Relaxed point defects in Hf6N5 (C2/m)

Each is one defect in a periodic cell, named by the atoms that it adds and removes. Nearby atoms may have rearranged, and its site needn't be the most stable one. Unless it was free, the lattice is the bulk crystal's, which may come from another functional.

Cu in place of one Hf atom (CuHf35N30), relaxed in r2SCAN:
66
Lattice="0 9.5895 0 -8.3193 -4.7947 0.0129 -3.7135 0 10.4366" pbc="T T T"
N -8.309 -1.599 0.015
N -2.75 -1.573 0.013
N -8.309 1.599 0.015
N -2.75 1.573 0.013
Hf -4.607 -1.644 1.311
Hf -7.445 0 1.338
Hf -4.607 1.644 1.311
Hf -1.85 3.201 1.273
Hf -4.606 4.795 1.296
Hf -1.85 6.388 1.273
Hf -7.374 -3.189 1.351
Hf -1.866 0 1.37
Hf -7.374 3.189 1.351
N -6.48 -1.622 2.626
N -9.223 0 2.644
N -3.683 0 2.617
N -6.48 1.622 2.626
N -0.937 1.643 2.558
N -3.7 3.183 2.612
N -6.409 4.795 2.561
N -3.7 6.406 2.612
N -0.937 7.947 2.558
Hf -8.334 -1.695 3.901
Hf -5.487 0 3.891
Hf -2.788 1.643 3.897
Hf -8.334 1.695 3.901
Hf -5.594 3.199 3.898
Hf -2.721 4.795 3.864
Hf -5.594 6.39 3.898
Hf -2.788 7.946 3.897
Cu -8.939 4.795 4.368
N -7.37 -3.173 5.242
N -10.16 -1.578 5.22
N -4.638 -1.59 5.215
N -10.16 1.578 5.22
N -4.638 1.59 5.215
N -7.37 3.173 5.242
Hf -9.223 -3.156 6.533
Hf -3.724 0 6.54
Hf -9.223 3.156 6.533
Hf -3.686 3.154 6.521
Hf -6.536 4.795 6.503
Hf -3.686 6.436 6.521
Hf -6.444 -1.609 6.553
Hf -9.288 0 6.566
Hf -6.444 1.609 6.553
N -11.092 -3.177 7.848
N -8.32 -1.612 7.824
N -5.529 0 7.842
N -8.32 1.612 7.824
N -11.092 3.177 7.848
N -5.552 3.189 7.811
N -8.32 4.795 7.813
N -2.786 4.795 7.812
N -5.552 6.401 7.811
Hf -10.179 -1.625 9.14
Hf -7.361 0 9.124
Hf -10.179 1.625 9.14
Hf -4.636 1.638 9.124
Hf -7.405 3.156 9.117
Hf -10.124 4.795 9.103
Hf -4.583 4.795 9.102
Hf -7.405 6.433 9.117
Hf -4.636 7.952 9.124
N -9.261 3.225 10.435
N -9.261 6.365 10.435

Cu in place of one N atom (CuHf36N29), relaxed in r2SCAN:
66
Lattice="0 9.5895 0 -8.3193 -4.7947 0.0129 -3.7135 0 10.4366" pbc="T T T"
Hf -7.324 0 1.25
Hf -1.871 3.055 1.242
Hf -1.871 6.535 1.242
Hf -7.389 -3.157 1.323
Hf -4.605 -1.642 1.307
Hf -1.89 0 1.333
Hf -4.605 1.642 1.307
Hf -7.389 3.157 1.323
Hf -4.642 4.795 1.329
N -6.442 -1.63 2.611
N -3.715 0 2.614
N -6.442 1.63 2.611
N -0.928 1.568 2.609
N -3.734 3.165 2.621
N -6.461 4.795 2.617
Cu -0.928 4.795 2.609
N -3.734 6.425 2.621
N -0.928 8.021 2.609
Hf -5.534 0 3.902
Hf -2.787 1.638 3.908
Hf -5.571 3.153 3.924
Hf -8.286 4.795 3.898
Hf -5.571 6.436 3.924
Hf -2.787 7.951 3.908
Hf -8.305 -1.74 3.989
Hf -8.305 1.74 3.989
Hf -2.852 4.795 3.982
N -4.627 -1.58 5.225
N -4.627 1.58 5.225
N -1.887 3.192 5.252
N -7.379 3.256 5.26
N -7.379 6.334 5.26
N -1.887 6.397 5.252
Hf -9.244 -3.167 6.548
Hf -6.475 -1.627 6.541
Hf -9.282 0 6.519
Hf -3.756 0 6.545
Hf -6.475 1.627 6.541
Hf -9.244 3.167 6.548
Hf -3.708 3.155 6.555
Hf -6.515 4.795 6.582
Hf -3.708 6.434 6.555
N -8.335 -1.615 7.832
N -5.56 0 7.83
N -8.335 1.615 7.832
N -2.785 1.607 7.827
N -5.555 3.18 7.836
N -8.33 4.795 7.838
N -2.785 4.795 7.827
N -5.555 6.41 7.836
N -2.785 7.983 7.827
Hf -10.182 -1.639 9.113
Hf -7.374 0 9.086
Hf -10.182 1.639 9.113
Hf -4.645 1.628 9.12
Hf -7.415 3.167 9.127
Hf -10.134 4.795 9.123
Hf -4.607 4.795 9.149
Hf -7.415 6.422 9.127
Hf -4.645 7.962 9.12
N -12.003 -1.602 10.416
N -6.51 -1.539 10.408
N -6.51 1.539 10.408
N -12.003 1.602 10.416
N -9.263 3.215 10.442
N -9.263 6.374 10.442
